Relaxed surfaces of V5S8 (P63/mmc)

Miller indices refer to the conventional cell with roughly a = 6.5 Å, c = 11.9 Å. A slab's termination, or an adsorbate's site, needn't be the most stable one. Unless it was free, the lattice is the bulk crystal's, which may come from another functional.

A (0001) slab (32 S and 20 V atoms, net moment 12.3 μB), relaxed in r2SCAN:
52
Lattice="6.4215 0 0 0.0033 11.1204 0 0 0 26.5135" pbc="T T F"
V 6.423 11.111 7.448
S 3.213 9.243 8.746
S 1.633 0.95 8.79
S 4.787 0.951 8.792
S 0.001 3.726 8.784
S 3.212 3.717 8.829
S 1.602 6.483 8.82
S 4.822 6.483 8.819
S 0.002 9.21 8.783
V 1.546 2.844 10.283
V 4.877 2.845 10.283
V 6.422 5.512 10.277
V 3.213 5.566 10.259
V 1.695 8.356 10.261
V 4.73 8.356 10.26
V 3.213 11.002 10.268
V 0.003 11.109 10.269
S 1.609 0.924 11.704
S 4.813 0.924 11.703
S 3.212 3.726 11.729
S 1.615 6.489 11.719
S 4.81 6.49 11.72
S 6.423 9.247 11.691
S 0.001 3.717 11.771
S 3.213 9.251 11.765
V 6.423 11.102 13.24
V 3.212 5.574 13.269
S 6.41 1.834 14.789
S 3.202 1.852 14.765
S 1.611 4.642 14.816
S 4.824 4.639 14.815
S 0.007 7.425 14.755
S 3.21 7.433 14.822
S 1.596 10.182 14.794
S 4.833 10.19 14.791
V 3.21 0.035 16.241
V 1.653 2.731 16.238
V 4.784 2.727 16.245
V 3.219 5.576 16.249
V 0.004 5.668 16.253
V 1.523 8.326 16.256
V 4.905 8.323 16.253
V 0.005 11.116 16.257
S 3.199 1.837 17.727
S 6.414 1.824 17.698
S 1.587 4.613 17.735
S 4.849 4.612 17.732
S 3.212 7.474 17.734
S 1.607 10.193 17.7
S 4.819 10.195 17.694
S 0.005 7.438 17.768
V 3.217 5.577 19.072

A (0001) slab (16 S and 10 V atoms, net moment 5.6 μB), relaxed in r2SCAN with the first 13 atoms held:
26
Lattice="6.4198 0 0 3.2099 5.5616 0 0 0 25.0189" pbc="T T F"
S 1.608 0.923 10.219
S 4.812 0.923 10.219
S 3.21 3.715 10.219
S 6.42 3.705 10.264
V 6.42 0.001 11.758
S 3.21 1.853 13.251
S 6.42 1.854 13.302
S 4.816 4.635 13.302
S 8.024 4.635 13.302
V 3.21 0.093 14.749
V 1.686 2.735 14.749
V 4.734 2.735 14.749
V 3.21 5.561 14.749
S 1.611 0.924 7.317
S 4.809 0.924 7.317
S 3.21 3.703 7.313
S 6.42 3.698 7.295
V 6.42 0.001 8.742
V 4.854 2.818 8.773
V 7.986 2.818 8.773
V 6.42 5.526 8.769
S 6.42 1.885 16.225
S 4.842 4.619 16.225
S 7.998 4.619 16.225
S 3.21 1.855 16.262
V 0 0 17.571

A (10-11) slab (48 S and 30 V atoms, net moment 10.3 μB), relaxed in r2SCAN with the first 31 atoms held:
78
Lattice="6.4198 0 0 3.2099 13.184 0 0 0 29.6877" pbc="T T F"
S 4.817 10.278 11.946
S 8.022 10.278 11.946
V 3.21 8.494 12.132
S 4.816 6.703 12.323
S 8.024 6.703 12.323
S 4.817 12.903 13.167
S 8.022 12.903 13.167
V 1.686 4.59 13.435
V 4.734 4.59 13.435
V 3.21 11.203 13.389
V 6.42 11.167 13.467
S 3.21 2.86 13.602
S 6.42 2.907 13.623
S 6.42 9.066 14.447
S 3.21 9.11 14.457
V 6.42 0.725 14.651
S 6.42 5.529 14.844
S 3.21 5.576 14.866
S 3.21 11.735 15.678
S 6.42 11.771 15.705
V 3.21 3.475 15.83
V 6.42 3.436 15.915
V 4.884 10.046 15.876
V 7.956 10.046 15.876
S 1.606 1.733 16.144
S 4.814 1.733 16.144
S 4.812 7.932 16.988
S 8.027 7.932 16.988
V 6.42 6.148 17.174
S 1.606 4.357 17.365
S 4.814 4.357 17.365
S 6.427 7.708 6.867
S 4.751 1.968 7.794
S 1.652 1.934 7.941
S 3.207 5.341 8.427
V 5.085 6.916 8.495
V 7.757 6.908 8.516
V 3.274 0.452 8.583
V 6.358 0.691 8.742
S 6.412 5.077 8.67
S 3.199 11.666 9.228
S 6.406 11.511 9.303
V 3.203 3.136 9.503
S 3.205 7.963 9.701
S 6.411 7.928 10.029
S 3.216 1 10.75
V 3.209 5.814 10.813
V 4.785 12.421 10.845
S 6.422 1.047 10.881
V 6.426 5.779 10.865
V 8.042 12.429 10.863
S 1.641 4.085 11.09
S 4.782 4.093 11.087
S 4.777 10.52 18.247
S 7.993 10.533 18.285
V 1.62 2.285 18.458
V 4.972 2.276 18.47
V 6.387 8.824 18.487
V 3.175 8.763 18.572
S 3.324 0.583 18.808
S 6.505 0.571 18.848
S 3.091 6.502 19.524
S 6.358 6.645 19.454
S 3.336 3.266 19.801
V 6.279 11.514 19.757
S 6.494 3.355 19.878
V 4.73 7.49 20.865
V 7.932 7.608 20.859
S 3.157 9.219 20.947
S 6.32 9.317 20.864
V 0.371 1.4 21.019
V 3.288 1.342 21.067
V 2.828 5.027 21.397
S 5.047 12.753 21.381
S 5.056 0.875 22.303
S 1.929 2.757 22.298
S 4.662 5.726 22.331
S 7.781 6.301 22.583

A (10-12) slab (48 S and 30 V atoms, net moment 10.7 μB), relaxed in r2SCAN:
78
Lattice="6.4198 0 0 0 16.3283 0 0 0 26.7788" pbc="T T F"
S 1.579 3.822 7.34
S 4.841 3.822 7.34
S 3.21 0.038 7.612
V 0 2.231 7.625
V 3.21 2.313 7.746
S 0 16.281 7.656
S 1.626 10.706 8.676
S 4.794 10.706 8.676
S 3.21 7.109 8.844
S 0 7.071 8.906
V 0 4.501 9.178
V 1.627 0.341 9.34
V 4.793 0.341 9.34
V 3.21 12.321 9.39
V 1.702 8.706 9.537
V 4.718 8.706 9.537
S 1.618 14.253 9.667
S 4.802 14.253 9.667
S 0 2.059 9.837
S 3.21 2.03 9.908
S 1.598 4.965 10.944
S 4.821 4.965 10.944
S 0 9.069 11.087
S 3.21 9.034 11.203
V 0 6.667 11.285
V 3.21 6.688 11.251
V 0 14.62 11.411
V 3.21 14.674 11.351
S 1.602 0.014 11.692
S 4.818 0.014 11.692
S 0 12.329 11.732
S 3.21 12.357 11.749
S 0 2.983 13.032
S 1.597 7.005 12.974
S 4.822 7.005 12.974
S 3.21 3.003 13.07
V 3.21 0.585 13.393
V 1.538 4.678 13.375
V 4.882 4.678 13.375
V 0 8.749 13.393
V 1.538 12.821 13.41
V 4.882 12.821 13.41
S 3.21 14.496 13.715
S 1.597 10.494 13.812
S 4.822 10.494 13.812
S 0 14.515 13.753
S 3.21 5.141 15.036
S 1.601 1.156 15.093
S 4.818 1.156 15.093
S 0 5.17 15.054
V 3.21 2.824 15.434
V 0 2.878 15.374
V 0 10.831 15.501
V 3.21 10.811 15.535
S 3.21 8.464 15.583
S 0 8.43 15.698
S 1.598 12.534 15.842
S 4.822 12.534 15.842
S 0 15.439 16.948
S 3.21 15.468 16.877
S 1.618 3.246 17.118
S 4.802 3.246 17.118
V 1.701 8.793 17.249
V 4.719 8.793 17.249
V 1.627 0.829 17.446
V 4.793 0.829 17.446
V 3.21 5.178 17.395
V 0 12.998 17.608
S 0 10.428 17.88
S 3.21 10.39 17.941
S 1.626 6.792 18.11
S 4.794 6.792 18.11
V 3.21 15.186 19.039
S 0 1.218 19.129
S 3.21 1.131 19.174
V 0 15.266 19.16
S 1.579 13.677 19.445
S 4.841 13.677 19.445

A (10-13) slab (64 S and 40 V atoms, net moment 17.9 μB), relaxed in r2SCAN with the first 37 atoms held:
104
Lattice="6.4198 0 0 3.2099 20.525 0 0 0 27.3831" pbc="T T F"
V 3.21 13.227 11.329
V 1.524 2.923 11.358
V 4.896 2.923 11.358
S 1.606 5.31 11.428
S 4.814 5.31 11.428
V 6.42 13.157 11.379
S 4.817 14.816 11.971
S 8.022 14.816 11.971
V 6.42 6.964 12.142
S 4.814 19.629 12.314
S 8.026 19.629 12.314
V 6.42 0.776 12.897
S 1.608 8.609 12.856
S 4.812 8.609 12.856
V 4.884 10.997 12.926
V 7.956 10.997 12.926
V 3.21 0.699 12.951
S 3.21 3.049 13.047
S 6.42 3.079 13.089
S 3.21 12.565 13.584
S 6.42 12.583 13.625
V 3.21 14.964 13.758
S 6.42 17.338 13.893
S 3.21 17.368 13.934
S 3.21 6.324 14.439
S 6.42 6.358 14.469
V 3.21 8.636 14.618
V 6.42 8.706 14.568
V 4.896 18.927 14.597
V 7.944 18.927 14.597
S 1.604 0.789 14.667
S 4.816 0.789 14.667
S 4.812 10.295 15.21
S 8.027 10.295 15.21
V 3.21 2.443 15.381
S 4.816 15.108 15.553
S 8.024 15.108 15.553
V 6.42 4.035 7.344
S 3.21 6.257 7.4
S 6.42 6.385 7.38
S 1.645 9.835 7.918
S 4.774 9.835 7.918
S 3.21 15.587 7.949
S 6.42 15.462 7.98
V 1.728 7.728 8.415
V 4.692 7.728 8.415
V 6.42 17.698 8.406
S 4.847 19.324 8.478
S 7.993 19.324 8.478
V 3.21 17.769 8.56
V 3.21 11.327 8.934
S 1.623 3.713 8.983
S 4.797 3.713 8.983
S 4.801 13.129 9.591
S 8.038 13.129 9.591
V 3.21 5.396 9.66
V 6.42 5.371 9.711
V 4.788 15.538 9.713
V 8.052 15.538 9.713
S 6.42 7.783 9.975
S 3.21 7.69 10.134
S 6.42 17.071 10.535
V 6.42 19.498 10.465
S 6.42 1.346 10.634
S 3.21 17.089 10.615
S 3.21 1.374 10.678
S 3.21 10.876 11.232
S 6.42 10.851 11.193
S 1.622 4.064 16.106
S 4.798 4.064 16.106
V 1.662 6.44 16.194
V 4.758 6.44 16.194
V 3.21 16.695 16.212
V 6.42 16.759 16.162
S 3.21 19.045 16.294
S 6.42 19.069 16.337
S 3.21 8.016 16.892
S 6.42 8.015 16.86
S 3.21 12.834 16.903
S 6.42 12.847 16.983
V 6.42 10.413 17.054
S 6.42 1.701 17.416
S 3.21 1.631 17.524
V 6.42 4.039 17.836
V 4.791 14.382 17.808
V 8.049 14.382 17.808
V 3.21 4.06 17.861
S 4.802 16.792 17.943
S 8.038 16.792 17.943
S 1.606 5.639 18.506
S 4.814 5.639 18.506
V 3.21 18.614 18.595
S 4.846 10.605 19.026
S 7.994 10.605 19.026
V 3.21 12.152 18.956
V 1.518 1.629 19.117
V 4.902 1.629 19.117
V 6.42 12.217 19.112
S 6.42 14.45 19.541
S 3.21 14.332 19.569
S 4.795 20.03 19.607
S 8.044 20.03 19.607
S 3.21 2.998 20.06
S 6.42 3.081 20.089
